Relaxed surfaces of Hf6ON (R-3)

Miller indices refer to the conventional cell with roughly a = 5.6 Å, c = 15.5 Å. A slab's termination, or an adsorbate's site, needn't be the most stable one. Unless it was free, the lattice is the bulk crystal's, which may come from another functional.

A (11-23) slab (60 Hf, 10 N and 10 O atoms), relaxed in r2SCAN:
80
Lattice="6.0715 0 0 -0.9794 18.576 0 0 0 27.2339" pbc="T T F"
O 3.598 0.822 8.473
O 0.039 9.926 8.545
Hf 5.508 1.922 8.644
Hf 0.323 4.938 8.621
Hf 1.963 11.081 8.644
Hf 2.846 14.112 8.6
Hf 3.68 17.417 8.591
Hf 1.15 7.995 8.675
Hf -0.253 14.793 8.89
Hf 0.676 18.394 8.903
Hf 2.442 2.709 9.019
Hf 3.276 5.777 8.985
Hf 4.117 8.863 9.004
Hf 4.946 11.805 9.001
N -0.545 16.803 9.112
N 3.057 12.415 9.939
N 0.52 3.231 9.974
Hf 1.145 12.996 10.926
Hf 2.001 16.124 10.914
Hf 3.775 0.605 10.959
Hf 4.674 3.777 10.971
Hf 5.486 6.845 11.035
Hf 0.246 9.837 10.979
O 0.023 14.973 11.082
O 3.545 5.719 11.198
Hf 4.14 13.791 11.309
Hf 4.924 16.897 11.329
Hf 0.766 1.545 11.382
Hf 1.612 4.57 11.353
Hf 3.288 10.764 11.394
Hf 2.386 7.627 11.451
N 0.492 8.177 12.449
N 3.049 17.466 12.36
Hf 0.247 14.874 13.347
Hf 1.128 18.017 13.329
Hf 4.655 8.748 13.399
Hf -0.61 11.836 13.438
Hf 2.912 2.556 13.483
Hf 3.765 5.589 13.451
O 0.979 1.396 13.617
O 3.525 10.684 13.617
Hf 5.119 0.236 13.751
Hf 1.59 9.532 13.796
Hf 2.396 12.62 13.835
Hf 3.286 15.779 13.783
Hf -0.149 3.35 13.905
Hf 0.733 6.493 13.887
N 0.488 13.19 14.785
N 4.002 3.902 14.874
Hf 3.763 10.604 15.84
Hf 4.665 13.74 15.783
Hf 1.193 1.247 15.852
Hf 2.127 4.471 15.905
Hf 2.911 7.576 15.925
Hf -0.633 16.798 15.881
O 3.506 15.649 16.036
O 0.956 6.395 16.152
Hf 1.565 14.523 16.199
Hf 4.255 2.187 16.275
Hf 5.05 5.244 16.32
Hf -0.165 8.372 16.308
Hf 0.733 11.53 16.255
Hf 2.377 17.59 16.263
N 3.994 8.953 17.295
N 0.459 18.137 17.259
N 1.524 4.564 18.122
Hf 5.589 0.082 18.215
Hf 2.105 9.562 18.233
Hf 2.934 12.504 18.23
Hf 3.775 15.591 18.249
Hf 0.304 2.973 18.331
Hf 1.232 6.574 18.344
Hf 2.522 0.87 18.589
Hf 3.371 3.95 18.643
Hf 4.205 7.256 18.634
Hf 5.088 10.286 18.59
Hf -0.17 13.373 18.559
Hf 0.656 16.43 18.613
O 0.94 11.441 18.689
O 4.432 1.97 18.761

A (2-1-13) slab (60 Hf, 10 N and 10 O atoms), relaxed in r2SCAN:
80
Lattice="9.6306 0 0 -3.2102 11.7109 0 0 0 27.2339" pbc="T T F"
O 6.396 11.648 7.801
N 4.779 8.14 8.547
Hf 6.291 9.743 8.49
N 6.399 2.318 8.553
Hf 4.821 3.833 8.631
Hf 1.55 3.928 8.622
Hf 7.95 3.896 8.636
Hf 0.002 9.733 8.657
Hf 3.208 9.657 8.656
Hf 7.973 0.747 8.864
Hf 1.532 0.699 8.954
Hf 4.931 0.717 8.964
Hf 0.01 6.547 8.969
Hf 3.304 6.561 9
Hf 6.31 6.551 9.002
O 3.21 4.553 9.956
O 1.633 10.438 9.961
Hf 0.013 2.503 10.948
Hf 6.447 2.544 10.945
Hf 4.847 8.384 10.944
Hf 3.144 2.535 10.95
Hf -1.562 8.385 10.966
Hf 1.558 8.383 10.958
N -0.013 6.815 11.15
N 1.613 0.953 11.16
Hf 1.58 5.269 11.335
Hf -0.005 11.126 11.338
Hf 4.779 5.202 11.423
Hf 8.08 5.221 11.388
Hf 3.205 11.098 11.417
Hf 6.49 11.079 11.402
O 8.037 3.21 12.417
O 6.43 9.071 12.385
Hf 1.639 1.216 13.367
Hf 7.974 1.199 13.401
Hf 3.231 7.026 13.445
Hf 0.027 7.058 13.359
Hf 6.372 7.053 13.387
Hf 4.837 1.178 13.454
N 4.815 5.483 13.617
N 3.21 11.339 13.617
Hf 3.258 3.914 13.847
Hf 6.4 3.941 13.789
Hf 1.657 9.768 13.832
Hf 4.794 9.789 13.78
Hf -0.027 3.908 13.875
Hf -1.639 9.751 13.867
O 3.2 1.896 14.849
O 1.593 7.756 14.817
Hf 1.551 5.746 15.846
Hf 4.851 5.765 15.811
Hf -0.069 11.598 15.832
Hf 3.215 11.58 15.817
Hf 8.051 5.698 15.899
Hf 6.425 11.552 15.896
N 0.013 4.152 16.084
N -1.613 10.013 16.074
Hf 1.562 2.581 16.268
Hf 4.784 2.583 16.29
Hf 8.073 2.583 16.276
Hf 3.183 8.422 16.289
Hf 6.486 8.432 16.284
Hf -0.013 8.464 16.286
O 7.998 0.529 17.273
O 6.421 6.413 17.278
Hf 3.321 4.415 18.232
Hf 6.327 4.406 18.234
Hf -0.01 4.42 18.265
Hf 4.699 10.249 18.27
Hf -1.532 10.268 18.28
Hf 1.657 10.22 18.37
Hf -0.002 1.234 18.577
Hf 6.423 1.309 18.578
Hf -1.55 7.038 18.612
Hf 1.68 7.07 18.598
Hf 4.81 7.134 18.603
Hf 3.339 1.224 18.744
N 4.851 2.826 18.687
N 3.232 8.649 18.681
O 0.024 11.029 19.432

A (0001) slab (36 Hf, 6 N and 6 O atoms), relaxed in r2SCAN:
48
Lattice="5.5602 0 0 0 9.6306 0 0 0 30.4602" pbc="T T F"
O 5.555 9.628 7.789
Hf 4.548 1.533 8.706
Hf 1.777 0.089 8.8
Hf 4.688 4.866 8.825
Hf 4.727 7.995 8.768
Hf 1.842 3.189 8.904
Hf 1.847 6.436 8.913
N 2.795 1.6 10.091
N 5.556 6.422 10.111
Hf 3.663 0.011 11.329
Hf 3.736 3.158 11.325
Hf 3.746 6.451 11.341
Hf 0.956 1.626 11.355
Hf 0.888 4.833 11.354
Hf 0.929 7.991 11.352
O 0.008 3.218 12.655
O 2.776 8.012 12.655
Hf 4.677 1.584 13.949
Hf 1.843 3.259 13.97
Hf 4.593 4.779 13.962
Hf 1.904 6.409 13.971
Hf 4.626 8.078 13.953
Hf 1.82 9.6 13.955
N 0 0 15.23
N 2.78 4.815 15.23
Hf 3.741 0.031 16.505
Hf 0.934 1.552 16.507
Hf 3.656 3.222 16.489
Hf 0.967 4.852 16.499
Hf 3.718 6.372 16.49
Hf 0.883 8.047 16.511
O 2.785 1.619 17.805
O 5.552 6.412 17.806
Hf 4.631 1.64 19.108
Hf 1.815 3.179 19.12
Hf 4.673 4.798 19.106
Hf 1.825 6.473 19.135
Hf 4.604 8.005 19.105
Hf 1.897 9.62 19.132
N 0.005 3.208 20.349
N 2.766 8.03 20.369
Hf 3.713 3.195 21.547
Hf 0.873 4.765 21.635
Hf 3.718 6.442 21.556
Hf 0.834 1.636 21.692
Hf 3.783 9.541 21.661
Hf 1.012 8.098 21.754
O 0.005 0.003 22.671

A (0001) slab (18 Hf, 3 N and 3 O atoms), relaxed in r2SCAN with the first 8 atoms held:
24
Lattice="5.5602 0 0 -2.7801 4.8153 0 0 0 29.1659" pbc="T T F"
O 0 3.21 12.653
Hf -0.878 1.586 13.948
Hf 1.846 3.261 13.948
Hf -0.967 4.783 13.948
N 0 0 15.23
Hf 3.747 0.032 16.513
Hf 0.935 1.554 16.513
Hf 3.658 3.229 16.513
O 0 0 7.813
Hf 1.801 0.067 8.814
Hf 4.602 1.527 8.814
Hf 1.937 3.222 8.814
N 2.78 1.605 10.103
Hf 3.67 0.017 11.341
Hf 0.96 1.629 11.341
Hf 3.711 3.17 11.341
O 2.78 1.605 17.822
Hf -0.94 1.649 19.134
Hf 1.822 3.177 19.134
Hf -0.882 4.805 19.134
N 0 3.21 20.369
Hf 0.895 1.661 21.642
Hf -1.789 3.21 21.642
Hf 0.894 4.76 21.642

A (2-1-13) slab (30 Hf, 5 N and 5 O atoms), relaxed in r2SCAN with the first 16 atoms held:
40
Lattice="6.0715 0 0 2.546 9.288 0 0 0 26.2528" pbc="T T F"
O 6.071 4.993 11.413
Hf 1.93 4.411 12.422
Hf 2.786 7.592 12.394
Hf 1.126 1.375 12.472
N 3.036 2.496 12.636
Hf 4.141 0.582 12.85
Hf 4.946 3.618 12.8
Hf 5.832 6.689 12.878
O 0 0 13.859
Hf 2.786 2.599 14.84
Hf 3.672 5.67 14.919
Hf 4.476 8.706 14.869
N 5.582 6.792 15.083
Hf 7.492 7.913 15.247
Hf 5.832 1.696 15.325
Hf 6.687 4.877 15.296
Hf 4.618 2.089 7.649
N 6.512 3.2 7.586
Hf 5.424 5.119 7.641
Hf 6.208 8.244 7.612
Hf 1.569 1.341 8.015
Hf 2.399 4.235 8.003
Hf 3.271 7.431 7.99
O 3.494 0.719 8.965
Hf 5.431 0.11 9.955
Hf 6.303 3.303 9.967
Hf 7.162 6.385 9.999
N 3.014 7.477 10.172
Hf 4.925 8.612 10.339
Hf 3.283 2.4 10.438
Hf 4.146 5.575 10.399
O 2.574 4.283 16.298
Hf 4.465 3.664 17.294
Hf 5.363 6.944 17.303
Hf 3.709 0.71 17.394
Hf 1.421 2.96 17.606
Hf 2.344 6.062 17.565
N 5.624 1.838 17.711
Hf 3.289 9.255 17.749
O 5.079 8.631 18.485

A (11-23) slab (30 Hf, 5 N and 5 O atoms), relaxed in r2SCAN with the first 16 atoms held:
40
Lattice="6.0715 0 0 2.546 9.288 0 0 0 26.2472" pbc="T T F"
N 6.561 8.187 11.407
Hf 3.765 5.572 12.422
Hf 4.651 8.745 12.394
Hf 2.909 2.551 12.472
O 0.979 1.396 12.63
Hf 5.121 0.241 12.789
Hf 6.811 6.508 12.838
Hf 5.925 3.335 12.867
N 4.015 3.892 13.854
Hf 2.105 4.45 14.84
Hf 1.219 1.277 14.869
Hf 2.909 7.544 14.919
O 7.051 6.389 15.077
Hf 5.121 5.234 15.236
Hf 4.265 2.213 15.285
Hf 5.925 8.328 15.314
O 3.571 0.671 7.554
Hf 6.4 4.874 7.595
Hf 5.507 1.815 7.66
Hf 7.218 7.994 7.657
Hf 2.417 2.582 8.015
Hf 3.267 5.757 7.959
Hf 4.122 8.902 8.011
N 6.582 3.168 8.952
Hf 4.665 3.743 9.939
Hf 3.773 0.561 9.971
Hf 5.493 6.833 10
O 3.543 5.696 10.163
Hf 1.605 4.539 10.316
Hf 0.752 1.507 10.403
Hf 2.398 7.625 10.425
N 4.008 8.888 16.282
Hf 5.661 0.173 17.267
Hf 6.462 3.167 17.336
Hf 7.222 6.442 17.322
Hf 2.591 0.897 17.593
Hf 4.232 7.21 17.614
O 4.518 2.025 17.746
Hf 3.498 3.976 17.722
N 1.652 4.607 18.007

A (01-12) slab (36 Hf, 6 N and 6 O atoms), relaxed in r2SCAN:
48
Lattice="6.0715 0 0 0 11.1205 0 0 0 27.2997" pbc="T T F"
Hf 0.289 1.057 7.769
Hf 3.339 1.738 7.761
Hf 5.433 3.71 9.017
Hf 2.368 4.524 9.03
Hf 5.457 9.453 8.96
Hf 2.391 10.247 8.966
O 3.591 8.396 9.343
N 0.508 5.534 9.415
N 0.51 0.03 9.634
O 3.542 2.783 9.67
Hf 4.645 6.514 10.008
Hf 1.578 7.36 10.068
Hf 4.653 0.933 10.343
Hf 1.606 1.832 10.316
Hf 0.703 4.68 11.612
Hf 3.751 9.19 11.556
Hf 0.77 10.217 11.608
Hf 3.776 3.695 11.716
Hf 2.894 6.505 12.889
Hf 5.918 7.386 12.941
Hf 2.921 0.984 13.083
Hf 5.921 1.873 13.067
O 0.979 0 13.65
O 0.979 5.56 13.65
N 4.015 8.312 13.565
N 4.015 2.808 13.735
Hf 2.11 9.248 14.233
Hf 5.109 10.136 14.217
Hf 2.112 3.734 14.359
Hf 5.137 4.615 14.411
Hf 4.254 7.425 15.584
Hf 1.189 0.903 15.692
Hf 4.28 1.931 15.744
Hf 1.256 6.44 15.688
Hf 0.353 9.288 16.983
Hf 3.378 10.187 16.956
Hf 0.381 3.761 17.231
Hf 3.385 4.606 17.292
O 4.488 8.337 17.63
N 1.449 11.091 17.666
N 1.451 5.587 17.885
O 4.439 2.724 17.957
Hf 5.64 0.874 18.334
Hf 2.574 1.668 18.34
Hf 5.663 6.597 18.27
Hf 2.597 7.411 18.283
Hf 4.692 9.383 19.539
Hf 1.669 10.063 19.531

A (10-11) slab (36 Hf, 6 N and 6 O atoms), relaxed in r2SCAN:
48
Lattice="6.0715 0 0 -0.9794 9.8862 0 0 0 28.7924" pbc="T T F"
O 0.233 0.363 7.664
Hf 5.752 2.253 8.031
Hf 2.032 7.023 8.046
Hf 4.659 5.214 8.748
Hf 1.029 9.878 8.673
Hf 4.024 9.26 9.094
Hf 1.491 4.466 9.481
N 5.515 3.443 9.729
N 2.046 8.282 9.759
Hf 3.643 2.279 10.193
Hf 0.124 7.26 10.304
Hf 0.586 1.821 10.936
Hf 3.168 6.753 10.897
Hf 5.315 4.556 11.65
Hf 1.866 9.498 11.61
O 2.541 1.811 12.087
O 5.085 6.779 12.142
Hf 2.275 4.007 12.524
Hf 4.843 8.985 12.532
Hf 4.487 1.816 13.255
Hf 0.96 6.757 13.275
Hf 1.42 1.308 13.974
Hf 3.961 6.251 13.976
N 5.582 0.252 14.396
N 2.056 5.195 14.396
Hf 0.152 4.139 14.816
Hf 2.692 9.083 14.819
Hf 3.152 3.634 15.518
Hf -0.374 8.575 15.537
Hf 5.341 1.405 16.261
Hf 1.838 6.384 16.268
O 5.099 3.612 16.65
O 1.571 8.579 16.706
Hf 4.869 5.835 17.143
Hf 2.247 0.893 17.183
Hf 0.944 3.638 17.896
Hf 3.527 8.57 17.856
Hf 3.988 3.131 18.489
Hf 0.469 8.111 18.599
N 2.067 2.108 19.034
N 4.669 6.947 19.064
Hf 2.621 5.925 19.311
Hf 0.088 1.131 19.699
Hf 5.525 5.177 20.045
Hf 3.083 0.513 20.119
Hf 2.081 3.368 20.747
Hf 4.432 8.138 20.761
O 4.859 0.141 21.128

A (2-1-19) slab (84 Hf, 14 N and 14 O atoms), relaxed in r2SCAN:
112
Lattice="9.9346 0 0 3.112 19.0082 0 0 0 25.2294" pbc="T T F"
O 9.677 0.064 7.768
Hf 7.695 0.487 7.757
Hf 8.779 6.695 7.797
Hf 9.241 9.946 7.842
Hf 10.288 16.157 7.811
Hf 8.094 3.543 7.937
Hf 9.692 12.996 7.892
N 6.343 2.219 8.137
N 7.923 11.718 8.157
Hf 5.091 3.916 8.785
Hf 6.67 13.401 8.796
Hf 4.855 0.866 8.947
Hf 6.448 10.343 8.921
O 3.08 4.413 9.027
Hf 5.966 7.037 8.964
O 4.64 13.877 9.024
Hf 2.538 14.315 9.034
Hf 7.505 16.545 8.976
Hf 2.859 17.428 9.041
Hf 0.353 1.51 9.101
Hf 0.963 4.828 9.051
Hf 1.319 7.917 9.1
Hf 1.88 11.035 9.116
N 11.203 16.043 9.737
N 9.648 6.551 9.755
Hf 7.376 2.041 10.325
Hf 8.002 5.238 10.341
Hf 8.434 8.322 10.325
Hf 8.936 11.566 10.326
Hf 9.544 14.742 10.334
Hf 9.989 17.835 10.3
O 6.202 8.743 10.39
O 7.746 18.243 10.395
Hf 2.933 2.732 10.479
Hf 4.481 12.227 10.483
Hf 3.504 5.923 10.564
Hf 3.998 9.134 10.569
Hf 5.062 15.422 10.57
Hf 5.55 18.631 10.605
N 1.267 1.442 11.141
N 2.83 10.931 11.134
Hf 9.554 0.081 11.746
Hf 9.999 3.203 11.717
Hf 10.518 6.451 11.74
Hf 11.116 9.582 11.733
Hf 11.561 12.699 11.709
Hf 12.077 15.945 11.719
O 7.747 3.591 11.891
O 9.321 13.081 11.893
Hf 5.55 4.033 11.992
Hf 6.029 7.134 12.012
Hf 7.112 13.529 12
Hf 7.591 16.628 12.013
Hf 5.049 0.743 12.057
Hf 6.595 10.258 12.063
N 4.368 5.797 12.611
N 5.926 15.289 12.619
Hf 2.132 1.334 13.173
Hf 2.702 4.458 13.216
Hf 3.182 7.557 13.23
Hf 3.698 10.827 13.166
Hf 4.264 13.952 13.217
Hf 4.744 17.053 13.237
O 10.907 8.004 13.336
O 12.481 17.495 13.339
Hf 7.562 1.997 13.484
Hf 8.151 5.14 13.51
Hf 8.667 8.386 13.52
Hf 9.112 11.503 13.496
Hf 9.71 14.634 13.489
Hf 10.229 17.882 13.513
N 5.914 0.635 14.088
N 7.463 10.154 14.095
Hf 4.744 2.455 14.625
Hf 5.232 5.663 14.66
Hf 5.812 8.859 14.746
Hf 6.295 11.952 14.661
Hf 6.789 15.162 14.666
O 2.548 2.842 14.834
O 4.091 12.343 14.84
Hf 7.361 18.353 14.751
Hf 9.74 0.036 14.904
Hf 10.239 3.25 14.929
Hf 10.684 6.343 14.895
Hf 11.292 9.52 14.904
Hf 11.794 12.764 14.905
Hf 12.226 15.847 14.888
N 9.025 5.042 15.493
N 10.58 14.535 15.475
Hf 6.828 0.567 16.128
Hf 8.413 10.05 16.113
Hf 8.974 13.168 16.129
Hf 7.435 3.657 16.188
Hf 7.756 6.771 16.195
O 5.653 7.208 16.206
Hf 9.331 16.257 16.178
O 7.213 16.673 16.202
Hf 2.327 1.212 16.283
Hf 2.788 4.54 16.253
Hf 3.846 10.743 16.308
Hf 4.327 14.048 16.265
Hf 3.623 7.684 16.433
Hf 5.202 17.17 16.445
N 2.37 9.368 17.072
N 3.95 18.866 17.093
Hf 10.535 8.089 17.338
Hf 12.134 17.542 17.293
Hf 9.94 4.928 17.418
Hf 10.987 11.14 17.388
Hf 11.449 14.39 17.432
Hf 9.421 1.59 17.473
O 7.439 2.013 17.462

A (12-32) slab (72 Hf, 12 N and 12 O atoms), relaxed in r2SCAN:
96
Lattice="8.2328 0 0 -2.1669 18.9205 0 0 0 25.6294" pbc="T T F"
O -0.594 5.502 7.639
Hf 7.221 3.54 7.851
Hf 2.012 13.121 7.949
Hf 7.353 0.372 8.001
Hf 2.059 10.01 8.045
N 3.358 5.818 8.187
Hf 1.347 5.449 8.433
Hf 1.616 2.286 8.511
Hf 4.601 11.782 8.545
Hf 4.393 14.845 8.605
Hf 4.253 4.16 8.876
Hf 3.853 7.631 8.929
Hf -1.059 13.71 9.049
Hf -1.357 16.847 9.04
O 3.661 1.989 9.117
O 6.659 11.558 9.204
N 7.831 1.987 9.277
Hf 6.793 6.293 9.404
N 2.595 11.552 9.369
Hf 6.418 9.41 9.638
Hf 1.486 15.586 9.646
Hf 1.197 18.774 9.62
Hf 5.755 1.753 10.051
Hf 0.524 11.351 10.132
Hf 1.013 8.158 10.213
Hf 4.047 17.554 10.226
Hf 0.424 0.531 10.734
Hf 0.012 3.61 10.73
Hf 3.42 10.059 10.791
Hf 3.045 13.128 10.838
O 3.071 7.82 11.012
N 7.178 7.877 10.956
N 1.974 17.295 10.978
O 6.089 17.26 11.093
Hf 2.952 2.51 11.288
Hf 2.664 5.671 11.371
Hf 5.954 12.002 11.393
Hf 5.683 15.094 11.45
Hf 5.158 7.58 11.819
Hf 5.434 4.377 11.876
Hf -0.057 17.011 11.876
Hf 0.223 13.831 12.018
Hf -0.275 6.324 12.373
Hf -0.687 9.487 12.496
Hf 2.73 15.8 12.484
Hf 2.355 18.914 12.48
N 3.402 4.132 12.733
O 7.506 4.127 12.735
O 2.315 13.59 12.894
N 6.419 13.585 12.896
Hf 7.091 1.916 13.146
Hf 2.276 8.23 13.134
Hf 5.299 17.723 13.149
Hf 1.864 11.393 13.257
Hf 1.365 3.886 13.611
Hf 1.645 0.705 13.754
Hf 4.663 10.137 13.81
Hf 4.387 13.34 13.753
Hf 4.138 2.623 14.18
Hf 3.867 5.715 14.236
Hf -1.076 12.046 14.258
Hf -1.364 15.207 14.342
O 3.732 0.457 14.536
O 6.75 9.896 14.617
N 7.847 0.422 14.652
N 2.643 9.839 14.673
Hf 6.776 4.589 14.792
Hf 6.401 7.658 14.839
Hf 1.576 14.107 14.9
Hf 1.164 17.185 14.895
Hf 5.774 0.162 15.404
Hf 0.575 9.559 15.416
Hf 1.065 6.366 15.497
Hf 4.066 15.963 15.578
Hf 0.103 2.13 15.983
Hf 3.403 8.306 15.991
Hf -1.776 17.863 16.009
Hf 3.028 11.424 16.226
N 7.226 6.164 16.261
O 3.162 6.158 16.426
N 1.99 15.73 16.352
O 6.16 15.728 16.512
Hf 2.945 0.869 16.59
Hf 2.648 4.006 16.58
Hf 5.968 10.086 16.7
Hf 5.568 13.556 16.753
Hf 5.428 2.871 17.025
Hf 5.22 5.935 17.085
Hf -0.027 15.431 17.118
Hf 0.242 12.267 17.196
N 6.463 11.899 17.443
Hf -0.471 7.707 17.585
Hf 2.468 17.344 17.628
Hf -0.424 4.596 17.68
Hf 2.6 14.176 17.779
O 2.182 12.215 17.99

A (4-3-11) slab (48 Hf, 8 N and 8 O atoms), relaxed in r2SCAN with the first 25 atoms held:
64
Lattice="9.9346 0 0 2.7532 10.4382 0 0 0 26.0068" pbc="T T F"
Hf 5.593 1.364 11.04
Hf 8.494 2.655 11.209
O 2.155 5.014 11.351
Hf 5.75 7.373 11.492
Hf 8.65 8.664 11.661
Hf 3.041 3.003 11.854
N 10.832 8.877 12.016
Hf 5.936 4.313 12.178
Hf 3.08 9.09 12.371
Hf 5.98 10.381 12.54
O 6.823 2.302 12.681
Hf 10.418 4.66 12.822
Hf 3.384 5.952 12.992
Hf 7.709 0.291 13.185
N 5.566 6.165 13.346
Hf 0.67 1.601 13.508
Hf 7.748 6.378 13.701
Hf 10.648 7.669 13.871
O 4.309 10.028 14.012
Hf 5.151 1.948 14.153
Hf 8.052 3.24 14.322
Hf 5.195 8.017 14.515
N 10.234 3.453 14.677
Hf 8.091 9.327 14.839
Hf 2.481 3.666 15.032
Hf 8.712 5.112 7.597
Hf 2.04 6.077 7.778
N 3.927 6.859 8.009
Hf 9.243 2.05 8.329
Hf 6.055 6.742 8.384
Hf 9.195 7.787 8.623
O 9.732 0.047 8.691
Hf 3.337 2.507 8.877
Hf 6.5 3.613 9.076
Hf 3.586 8.606 9.12
N 8.723 3.856 9.326
Hf 6.571 9.678 9.575
Hf 10.913 4.092 9.774
Hf 3.86 5.369 9.926
O 7.401 7.698 9.957
Hf 10.965 10.097 10.181
Hf 1.21 0.955 10.348
Hf 8.261 5.693 10.524
N 3.44 1.154 10.574
Hf 11.207 7.043 10.799
Hf 5.402 4.999 15.252
O 8.978 7.286 15.384
Hf 2.627 9.663 15.444
Hf 2.77 0.548 15.636
Hf 9.784 5.272 15.802
N 4.938 0.785 16.103
Hf 2.881 6.589 16.328
Hf 7.152 0.937 16.352
Hf 10.113 2.21 16.46
O 3.701 4.602 16.57
Hf 7.181 7.078 16.767
Hf 10.192 8.271 16.905
Hf 4.515 2.694 17.052
Hf 7.594 3.688 17.374
N 2.417 8.449 17.503
Hf 4.604 8.869 17.555
Hf 7.722 9.874 17.798
O 8.618 1.889 17.968
Hf 11.857 10.313 18.332
